Relaxed structures from a DFT study of an ordered alloy with Si on 1 of 8 Ga sites in GaAs (F-43m); neutral Ga7SiAs8 cell of symmetry F-43m, in tension along [111]

They can include metastable forms, forms that only their symmetry keeps from distorting, and reference structures, such as a clean host or a free molecule. Many lattices were held, and may come from another functional.

The crystal with its guest (Ga7SiAs8), relaxed in r2SCAN with the lattice free:
{"group": "F-43m", "cell": {"a": 11.357}, "sites": [["As", "16e", 0.1236, 0.1236, 0.8764], ["As", "16e", 0.1249, 0.1249, 0.3751], ["Ga", "4b", 0, 0, 0.5], ["Ga", "24g", 0.0015, 0.25, 0.25], ["Si", "4a", 0, 0, 0]]}

The crystal with its guest (Ga7SiAs8), relaxed in r2SCAN with its tensile strain held at 1% and its other strains free:
{"group": "R3m", "cell": {"a": 8.007, "c": 19.868}, "sites": [["As", "3a", 0, 0, 0.1239], ["As", "3a", 0, 0, 0.6243], ["As", "9b", 0.0001, 0.5, 0.1246], ["As", "9b", 0.0044, 0.5022, 0.6251], ["Ga", "3a", 0, 0, 0.4999], ["Ga", "9b", 0.0019, 0.5009, 0.4998], ["Ga", "9b", 0.1679, 0.3357, 0.3341], ["Si", "3a", 0, 0, 0.0012]]}

The crystal with its guest (Ga7SiAs8), relaxed in r2SCAN with its tensile strain held at 2.5% and its other strains free:
{"group": "R3m", "cell": {"a": 7.98, "c": 20.163}, "sites": [["As", "3a", 0, 0, 0.1237], ["As", "3a", 0, 0, 0.6238], ["As", "9b", 0.0048, 0.5024, 0.6246], ["As", "9b", 0.1667, 0.3334, 0.4576], ["Ga", "3a", 0, 0, 0.5001], ["Ga", "9b", 0.0015, 0.5007, 0.5001], ["Ga", "9b", 0.168, 0.3361, 0.3346], ["Si", "3a", 0, 0, 0.0017]]}

The crystal with its guest (Ga7SiAs8), relaxed in r2SCAN with its tensile strain held at 5% and its other strains free:
{"group": "R3m", "cell": {"a": 7.94, "c": 20.655}, "sites": [["As", "3a", 0, 0, 0.1233], ["As", "3a", 0, 0, 0.6233], ["As", "9b", 0.0051, 0.5025, 0.6241], ["As", "9b", 0.1667, 0.3335, 0.4571], ["Ga", "3a", 0, 0, 0.5003], ["Ga", "9b", 0.0007, 0.5004, 0.5005], ["Ga", "9b", 0.1683, 0.3365, 0.3353], ["Si", "3a", 0, 0, 0.002]]}

The crystal with its guest (Ga7SiAs8), relaxed in r2SCAN with its tensile strain held at 7.5% and its other strains free:
{"group": "R3m", "cell": {"a": 7.914, "c": 21.147}, "sites": [["As", "3a", 0, 0, 0.3767], ["As", "3a", 0, 0, 0.8772], ["As", "9b", 0.0002, 0.5001, 0.8763], ["As", "9b", 0.1691, 0.3383, 0.7094], ["Ga", "3a", 0, 0, 0.4994], ["Ga", "9b", 0.0035, 0.5017, 0.9975], ["Ga", "9b", 0.1667, 0.3334, 0.8327], ["Si", "3a", 0, 0, 0.9987]]}

The crystal with its guest (Ga7SiAs8), relaxed in r2SCAN with its tensile strain held at 10% and its other strains free:
{"group": "R3m", "cell": {"a": 7.89, "c": 21.638}, "sites": [["As", "3a", 0, 0, 0.1234], ["As", "3a", 0, 0, 0.6231], ["As", "9b", 0.005, 0.5025, 0.6239], ["As", "9b", 0.1668, 0.3336, 0.4569], ["Ga", "3a", 0, 0, 0.5003], ["Ga", "9b", 0.1667, 0.3334, 0.8339], ["Ga", "9b", 0.1686, 0.3373, 0.3361], ["Si", "3a", 0, 0, 0.0009]]}

The crystal with its guest (Ga7SiAs8), relaxed in r2SCAN with its tensile strain held at 12.5% and its other strains free:
{"group": "R3m", "cell": {"a": 7.872, "c": 22.13}, "sites": [["As", "3a", 0, 0, 0.1241], ["As", "3a", 0, 0, 0.6232], ["As", "9b", 0.0049, 0.5025, 0.6241], ["As", "9b", 0.1669, 0.3337, 0.4569], ["Ga", "3a", 0, 0, 0.4999], ["Ga", "9b", 0.0001, 0.5, 0.5004], ["Ga", "9b", 0.1688, 0.3377, 0.3361], ["Si", "3a", 0, 0, 0.0003]]}

The crystal with its guest (Ga7SiAs8), relaxed in r2SCAN with its tensile strain held at 15% and its other strains free:
{"group": "R3m", "cell": {"a": 7.859, "c": 22.622}, "sites": [["As", "3a", 0, 0, 0.1251], ["As", "3a", 0, 0, 0.6235], ["As", "9b", 0.0052, 0.5026, 0.6246], ["As", "9b", 0.167, 0.3339, 0.4569], ["Ga", "3a", 0, 0, 0.4991], ["Ga", "9b", 0.0005, 0.5003, 0.4999], ["Ga", "9b", 0.169, 0.3379, 0.3359], ["Si", "3a", 0, 0, 0]]}

The crystal with its guest (Ga7SiAs8), relaxed in r2SCAN with its tensile strain held at 20% and its other strains free:
{"group": "R3m", "cell": {"a": 7.858, "c": 23.606}, "sites": [["As", "3a", 0, 0, 0.1218], ["As", "3a", 0, 0, 0.6289], ["As", "9b", 0.0052, 0.5026, 0.6295], ["As", "9b", 0.1692, 0.3384, 0.456], ["Ga", "3a", 0, 0, 0.4878], ["Ga", "9b", 0.1678, 0.3356, 0.8301], ["Ga", "9b", 0.17, 0.34, 0.3375], ["Si", "3a", 0, 0, 0.0022]]}

The crystal with its guest (Ga7SiAs8), relaxed in r2SCAN with its tensile strain held at 18.75% and its other strains free:
{"group": "R3m", "cell": {"a": 7.854, "c": 23.36}, "sites": [["As", "3a", 0, 0, 0.375], ["As", "3a", 0, 0, 0.8736], ["As", "9b", 0.0011, 0.5005, 0.8762], ["As", "9b", 0.1696, 0.3393, 0.7069], ["Ga", "3a", 0, 0, 0.5036], ["Ga", "9b", 0.0048, 0.5024, 0.9981], ["Ga", "9b", 0.1672, 0.3344, 0.8349], ["Si", "3a", 0, 0, 0.9995]]}

The crystal with its guest (Ga7SiAs8), relaxed in r2SCAN with its tensile strain held at 17.5% and its other strains free:
{"group": "R3m", "cell": {"a": 7.854, "c": 23.114}, "sites": [["As", "3a", 0, 0, 0.3753], ["As", "3a", 0, 0, 0.8746], ["As", "9b", 0.0011, 0.5006, 0.8764], ["As", "9b", 0.1694, 0.3388, 0.7075], ["Ga", "3a", 0, 0, 0.5029], ["Ga", "9b", 0.005, 0.5025, 0.9975], ["Ga", "9b", 0.1669, 0.3339, 0.8344], ["Si", "3a", 0, 0, 0.9998]]}

The crystal with its guest (Ga7SiAs8), relaxed in PBEsol with the lattice free:
{"group": "F-43m", "cell": {"a": 11.335}, "sites": [["As", "16e", 0.1251, 0.1251, 0.6251], ["As", "16e", 0.1263, 0.1263, 0.1263], ["Ga", "4d", 0.25, 0.25, 0.75], ["Ga", "24f", 0, 0, 0.2517], ["Si", "4c", 0.25, 0.25, 0.25]]}

The crystal with its guest (Ga7SiAs8), relaxed in PBEsol with its tensile strain held at 1% and its other strains free:
{"group": "R3m", "cell": {"a": 7.991, "c": 19.829}, "sites": [["As", "3a", 0, 0, 0.1237], ["As", "3a", 0, 0, 0.6244], ["As", "9b", 0.0003, 0.5002, 0.1246], ["As", "9b", 0.004, 0.502, 0.625], ["Ga", "3a", 0, 0, 0.5001], ["Ga", "9b", 0.0021, 0.5011, 0.4997], ["Ga", "9b", 0.1679, 0.3358, 0.3342], ["Si", "3a", 0, 0, 0.001]]}

The crystal with its guest (Ga7SiAs8), relaxed in PBEsol with its tensile strain held at 2.5% and its other strains free:
{"group": "R3m", "cell": {"a": 7.963, "c": 20.124}, "sites": [["As", "3a", 0, 0, 0.3762], ["As", "3a", 0, 0, 0.8765], ["As", "9b", 0.1668, 0.3335, 0.2091], ["As", "9b", 0.1689, 0.3378, 0.7087], ["Ga", "3a", 0, 0, 0.4997], ["Ga", "9b", 0.0028, 0.5014, 0.9986], ["Ga", "9b", 0.1676, 0.3351, 0.8332], ["Si", "3a", 0, 0, 0.9983]]}

The crystal with its guest (Ga7SiAs8), relaxed in PBEsol with its tensile strain held at 5% and its other strains free:
{"group": "R3m", "cell": {"a": 7.923, "c": 20.614}, "sites": [["As", "3a", 0, 0, 0.3769], ["As", "3a", 0, 0, 0.8772], ["As", "9b", 0, 0.5, 0.8762], ["As", "9b", 0.169, 0.3379, 0.7093], ["Ga", "3a", 0, 0, 0.4995], ["Ga", "9b", 0.0034, 0.5017, 0.9978], ["Ga", "9b", 0.1672, 0.3345, 0.8328], ["Si", "3a", 0, 0, 0.9981]]}

The crystal with its guest (Ga7SiAs8), relaxed in PBEsol with its tensile strain held at 7.5% and its other strains free:
{"group": "R3m", "cell": {"a": 7.894, "c": 21.105}, "sites": [["As", "3a", 0, 0, 0.3771], ["As", "3a", 0, 0, 0.8777], ["As", "9b", 0.0001, 0.5001, 0.8765], ["As", "9b", 0.1689, 0.3379, 0.7095], ["Ga", "3a", 0, 0, 0.4993], ["Ga", "9b", 0.0039, 0.5019, 0.9973], ["Ga", "9b", 0.1668, 0.3336, 0.8326], ["Si", "3a", 0, 0, 0.9984]]}

The crystal with its guest (Ga7SiAs8), relaxed in PBEsol with its tensile strain held at 10% and its other strains free:
{"group": "R3m", "cell": {"a": 7.869, "c": 21.596}, "sites": [["As", "3a", 0, 0, 0.3771], ["As", "3a", 0, 0, 0.8777], ["As", "9b", 0.0002, 0.5001, 0.8766], ["As", "9b", 0.1689, 0.3378, 0.7096], ["Ga", "3a", 0, 0, 0.4992], ["Ga", "9b", 0, 0.5, 0.4993], ["Ga", "9b", 0.0041, 0.5021, 0.9969], ["Si", "3a", 0, 0, 0.9988]]}

The crystal with its guest (Ga7SiAs8), relaxed in PBEsol with its tensile strain held at 12.5% and its other strains free:
{"group": "R3m", "cell": {"a": 7.85, "c": 22.087}, "sites": [["As", "3a", 0, 0, 0.1228], ["As", "3a", 0, 0, 0.6229], ["As", "9b", 0.0045, 0.5023, 0.6239], ["As", "9b", 0.1668, 0.3335, 0.4567], ["Ga", "3a", 0, 0, 0.5004], ["Ga", "9b", 0, 0.5, 0.5005], ["Ga", "9b", 0.1689, 0.3377, 0.3365], ["Si", "3a", 0, 0, 0.0009]]}

The crystal with its guest (Ga7SiAs8), relaxed in PBEsol with its tensile strain held at 15% and its other strains free:
{"group": "R3m", "cell": {"a": 7.837, "c": 22.578}, "sites": [["As", "3a", 0, 0, 0.3767], ["As", "3a", 0, 0, 0.8767], ["As", "9b", 0.0002, 0.5001, 0.8765], ["As", "9b", 0.169, 0.3379, 0.7089], ["Ga", "3a", 0, 0, 0.5], ["Ga", "9b", 0.0046, 0.5023, 0.9969], ["Ga", "9b", 0.1668, 0.3336, 0.8333], ["Si", "3a", 0, 0, 0.9996]]}

The crystal with its guest (Ga7SiAs8), relaxed in PBEsol with its tensile strain held at 20% and its other strains free:
{"group": "R3m", "cell": {"a": 7.835, "c": 23.559}, "sites": [["As", "3a", 0, 0, 0.1194], ["As", "3a", 0, 0, 0.6279], ["As", "9b", 0.0055, 0.5028, 0.6294], ["As", "9b", 0.1671, 0.3342, 0.4556], ["Ga", "3a", 0, 0, 0.4944], ["Ga", "9b", 0.1671, 0.3343, 0.8287], ["Ga", "9b", 0.1692, 0.3384, 0.3379], ["Si", "3a", 0, 0, 0.0033]]}

The crystal with its guest (Ga7SiAs8), relaxed in PBEsol with its tensile strain held at 18.75% and its other strains free:
{"group": "R3m", "cell": {"a": 7.83, "c": 23.314}, "sites": [["As", "3a", 0, 0, 0.1242], ["As", "3a", 0, 0, 0.6245], ["As", "9b", 0.0052, 0.5026, 0.6261], ["As", "9b", 0.1669, 0.3337, 0.4569], ["Ga", "3a", 0, 0, 0.4979], ["Ga", "9b", 0.0009, 0.5004, 0.4984], ["Ga", "9b", 0.1691, 0.3383, 0.3361], ["Si", "3a", 0, 0, 0.0007]]}

The crystal with its guest (Ga7SiAs8), relaxed in PBEsol with its tensile strain held at 17.5% and its other strains free:
{"group": "R3m", "cell": {"a": 7.83, "c": 23.069}, "sites": [["As", "3a", 0, 0, 0.1231], ["As", "3a", 0, 0, 0.6243], ["As", "9b", 0.005, 0.5025, 0.6257], ["As", "9b", 0.1668, 0.3336, 0.4567], ["Ga", "3a", 0, 0, 0.4986], ["Ga", "9b", 0.0003, 0.5002, 0.4988], ["Ga", "9b", 0.1691, 0.3381, 0.3365], ["Si", "3a", 0, 0, 0.0009]]}

The crystal with its guest (Ga7SiAs8), relaxed in RPBE with the lattice free:
{"group": "F-43m", "cell": {"a": 11.643}, "sites": [["As", "16e", 0.1232, 0.1232, 0.1232], ["As", "16e", 0.1248, 0.1248, 0.6248], ["Ga", "4b", 0, 0, 0.5], ["Ga", "24g", 0.0019, 0.25, 0.75], ["Si", "4a", 0, 0, 0]]}

The crystal with its guest (Ga7SiAs8), relaxed in RPBE with its tensile strain held at 1% and its other strains free:
{"group": "R3m", "cell": {"a": 8.208, "c": 20.367}, "sites": [["As", "3a", 0, 0, 0.1233], ["As", "3a", 0, 0, 0.6244], ["As", "9b", 0.0004, 0.5002, 0.1247], ["As", "9b", 0.0054, 0.5027, 0.6252], ["Ga", "3a", 0, 0, 0.5001], ["Ga", "9b", 0.0026, 0.5013, 0.4996], ["Ga", "9b", 0.1681, 0.3362, 0.3343], ["Si", "3a", 0, 0, 0.0009]]}

The crystal with its guest (Ga7SiAs8), relaxed in RPBE with its tensile strain held at 2.5% and its other strains free:
{"group": "R3m", "cell": {"a": 8.18, "c": 20.67}, "sites": [["As", "3a", 0, 0, 0.1231], ["As", "3a", 0, 0, 0.6239], ["As", "9b", 0.0003, 0.5002, 0.1244], ["As", "9b", 0.0058, 0.5029, 0.6249], ["Ga", "3a", 0, 0, 0.5002], ["Ga", "9b", 0.0022, 0.5011, 0.4999], ["Ga", "9b", 0.1683, 0.3366, 0.3347], ["Si", "3a", 0, 0, 0.0012]]}

The crystal with its guest (Ga7SiAs8), relaxed in RPBE with its tensile strain held at 5% and its other strains free:
{"group": "R3m", "cell": {"a": 8.142, "c": 21.174}, "sites": [["As", "3a", 0, 0, 0.1226], ["As", "3a", 0, 0, 0.6234], ["As", "9b", 0.0001, 0.5001, 0.1241], ["As", "9b", 0.006, 0.503, 0.6245], ["Ga", "3a", 0, 0, 0.5004], ["Ga", "9b", 0.0015, 0.5008, 0.5001], ["Ga", "9b", 0.1686, 0.3371, 0.3354], ["Si", "3a", 0, 0, 0.0012]]}

The crystal with its guest (Ga7SiAs8), relaxed in RPBE with its tensile strain held at 7.5% and its other strains free:
{"group": "R3m", "cell": {"a": 8.111, "c": 21.678}, "sites": [["As", "3a", 0, 0, 0.3767], ["As", "3a", 0, 0, 0.8775], ["As", "9b", 0.1667, 0.3334, 0.2095], ["As", "9b", 0.1697, 0.3395, 0.709], ["Ga", "3a", 0, 0, 0.4995], ["Ga", "9b", 0.0041, 0.5021, 0.9975], ["Ga", "9b", 0.1672, 0.3343, 0.8332], ["Si", "3a", 0, 0, 0.999]]}

The crystal with its guest (Ga7SiAs8), relaxed in RPBE with its tensile strain held at 10% and its other strains free:
{"group": "R3m", "cell": {"a": 8.086, "c": 22.182}, "sites": [["As", "3a", 0, 0, 0.1228], ["As", "3a", 0, 0, 0.6233], ["As", "9b", 0.0064, 0.5032, 0.6245], ["As", "9b", 0.1667, 0.3334, 0.4571], ["Ga", "3a", 0, 0, 0.5003], ["Ga", "9b", 0.0009, 0.5004, 0.5], ["Ga", "9b", 0.1689, 0.3378, 0.336], ["Si", "3a", 0, 0, 0.0007]]}

The crystal with its guest (Ga7SiAs8), relaxed in RPBE with its tensile strain held at 12.5% and its other strains free:
{"group": "R3m", "cell": {"a": 8.071, "c": 22.686}, "sites": [["As", "3a", 0, 0, 0.3763], ["As", "3a", 0, 0, 0.8767], ["As", "9b", 0, 0.5, 0.8762], ["As", "9b", 0.17, 0.3399, 0.7084], ["Ga", "3a", 0, 0, 0.5002], ["Ga", "9b", 0.0047, 0.5024, 0.9973], ["Ga", "9b", 0.1671, 0.3342, 0.8338], ["Si", "3a", 0, 0, 0.9996]]}

The crystal with its guest (Ga7SiAs8), relaxed in RPBE with its tensile strain held at 17.5% and its other strains free:
{"group": "R3m", "cell": {"a": 8.055, "c": 23.695}, "sites": [["As", "3a", 0, 0, 0.3737], ["As", "3a", 0, 0, 0.8776], ["As", "9b", 0.0005, 0.5002, 0.8764], ["As", "9b", 0.1705, 0.3411, 0.7053], ["Ga", "3a", 0, 0, 0.5042], ["Ga", "9b", 0.005, 0.5025, 0.9971], ["Ga", "9b", 0.1669, 0.3338, 0.8367], ["Si", "3a", 0, 0, 0.998]]}

The crystal with its guest (Ga7SiAs8), relaxed in RPBE with its tensile strain held at 15% and its other strains free:
{"group": "R3m", "cell": {"a": 8.06, "c": 23.191}, "sites": [["As", "3a", 0, 0, 0.1232], ["As", "3a", 0, 0, 0.6247], ["As", "9b", 0.007, 0.5035, 0.6262], ["As", "9b", 0.1667, 0.3334, 0.457], ["Ga", "3a", 0, 0, 0.4985], ["Ga", "9b", 0.001, 0.5005, 0.4983], ["Ga", "9b", 0.1691, 0.3383, 0.3362], ["Si", "3a", 0, 0, 0.0008]]}
